Relaxed crystal structures

BaMg8Al4 (I4/mmm), relaxed in r2SCAN:
{"group": "I4/mmm", "cell": {"a": 10.077, "c": 5.735}, "sites": [["Ba", "2a", 0, 0, 0], ["Mg", "8i", 0.3532, 0, 0], ["Mg", "8j", 0.2781, 0.5, 0], ["Al", "8f", 0.25, 0.25, 0.25]]}

MgCl2 (R-3m), no spin, relaxed in r2SCAN:
{"group": "R-3m", "cell": {"a": 3.643, "c": 18.255}, "sites": [["Mg", "3a", 0, 0, 0], ["Cl", "6c", 0, 0, 0.2586]]}

MgF2 (P42/mnm), no spin, relaxed in r2SCAN:
{"group": "P4_2/mnm", "cell": {"a": 4.622, "c": 3.046}, "sites": [["Mg", "2a", 0, 0, 0], ["F", "4f", 0.303, 0.303, 0]]}

BaMg8Al4 (I4/mmm), relaxed in revTPSS:
{"group": "I4/mmm", "cell": {"a": 10.047, "c": 5.731}, "sites": [["Ba", "2a", 0, 0, 0], ["Mg", "8i", 0.3527, 0, 0], ["Mg", "8j", 0.2795, 0.5, 0], ["Al", "8f", 0.25, 0.25, 0.25]]}
